Relaxed structures: Pm-3m ZrRu(100) on P4/nmm BaHBr(001)

2 cells of ZrRu(100) on 1 of BaHBr(001), with [01-1] along [100]; the film is strained by −1.8% and −1.8% in the plane and +1.0% along its normal. The learned potential PET-MAD placed the film on the substrate, for up to three pairs of terminations. DFT then relaxed up to 6 Å on each side of the interface, with the rest of the substrate held and the rest of the film rigid, and the same atoms of each slab alone.

The interface (6 Ba, 6 Br, 6 H, 8 Ru and 8 Zr atoms), relaxed in r2SCAN+rVV10:
34
Lattice="4.5178 0 0 0 4.5178 0 0 0 46.08" pbc="T T F"
Br 2.258 0.002 6.533
Ba 0 2.261 7.706
H 0 0 9.118
H 2.254 2.257 9.118
Ba 2.254 0.003 10.536
Br 0 2.259 11.621
Br 2.259 0 13.912
Ba 0 2.259 15.008
H 0 0 16.436
H 2.259 2.259 16.436
Ba 2.259 0 17.863
Br 0 2.259 18.96
Br 2.259 0 21.25
Ba 0 2.259 22.332
H 0.001 0 23.746
H 2.26 2.259 23.746
Ba 2.26 0.001 25.164
Br 0.001 2.26 26.117
Ru 1.07 1.193 28.309
Ru 3.45 3.33 28.309
Zr 3.375 1.117 29.639
Zr 1.145 3.405 29.639
Ru 1.136 1.127 31.404
Ru 3.384 3.396 31.404
Zr 3.389 1.132 32.953
Zr 1.131 3.391 32.953
Ru 1.131 1.132 34.626
Ru 3.389 3.391 34.626
Zr 3.392 1.134 36.268
Zr 1.133 3.393 36.268
Ru 1.13 1.128 37.966
Ru 3.389 3.387 37.966
Zr 3.391 1.133 39.581
Zr 1.132 3.392 39.581

The strained slab of Pm-3m ZrRu(100) alone (8 Ru and 8 Zr atoms), relaxed in r2SCAN+rVV10:
16
Lattice="4.5178 0 0 0 4.5178 0 0 0 25.6" pbc="T T F"
Ru 1.126 1.131 7.181
Ru 3.385 3.39 7.181
Zr 3.386 1.132 8.468
Zr 1.127 3.391 8.468
Ru 1.127 1.132 10.246
Ru 3.385 3.391 10.246
Zr 3.386 1.133 11.786
Zr 1.127 3.392 11.786
Ru 1.126 1.133 13.461
Ru 3.385 3.392 13.461
Zr 3.388 1.136 15.102
Zr 1.129 3.395 15.102
Ru 1.126 1.13 16.8
Ru 3.385 3.389 16.8
Zr 3.387 1.135 18.416
Zr 1.128 3.393 18.416

The interface (6 Ba, 6 Br, 6 H, 8 Ru and 8 Zr atoms), relaxed in r2SCAN+rVV10:
34
Lattice="4.5178 0 0 0 4.5178 0 0 0 48" pbc="T T F"
Br 2.258 0.002 7.232
Ba 0 2.261 8.405
H 0 0 9.817
H 2.254 2.257 9.817
Ba 2.254 0.003 11.235
Br 0 2.259 12.32
Br 2.259 0 14.611
Ba 0 2.259 15.707
H 0 0 17.135
H 2.259 2.259 17.135
Ba 2.259 0 18.562
Br 0 2.259 19.659
Br 2.259 0 21.949
Ba 0 2.259 23.036
H 2.258 2.258 24.477
H 0 4.517 24.477
Ba 2.259 4.517 25.87
Br 4.517 2.259 27.08
Zr 3.379 1.135 29.62
Zr 1.126 3.4 29.62
Ru 1.113 1.143 31.198
Ru 3.386 3.388 31.199
Zr 3.379 1.135 32.873
Zr 1.122 3.396 32.873
Ru 1.119 1.137 34.505
Ru 3.38 3.394 34.505
Zr 3.379 1.136 36.173
Zr 1.12 3.395 36.173
Ru 1.118 1.13 37.744
Ru 3.377 3.389 37.744
Zr 3.378 1.128 39.493
Zr 1.119 3.386 39.493
Ru 1.119 1.125 40.788
Ru 3.378 3.384 40.788

The strained slab of Pm-3m ZrRu(100) alone (8 Ru and 8 Zr atoms), relaxed in r2SCAN+rVV10:
16
Lattice="4.5178 0 0 0 4.5178 0 0 0 25.6" pbc="T T F"
Zr 3.376 1.137 7.251
Zr 1.117 3.396 7.251
Ru 1.113 1.135 8.799
Ru 3.373 3.394 8.799
Zr 3.372 1.135 10.492
Zr 1.113 3.394 10.492
Ru 1.113 1.136 12.125
Ru 3.372 3.394 12.125
Zr 3.371 1.136 13.796
Zr 1.113 3.395 13.796
Ru 1.111 1.131 15.368
Ru 3.37 3.39 15.368
Zr 3.371 1.128 17.116
Zr 1.112 3.387 17.116
Ru 1.111 1.126 18.411
Ru 3.37 3.385 18.411
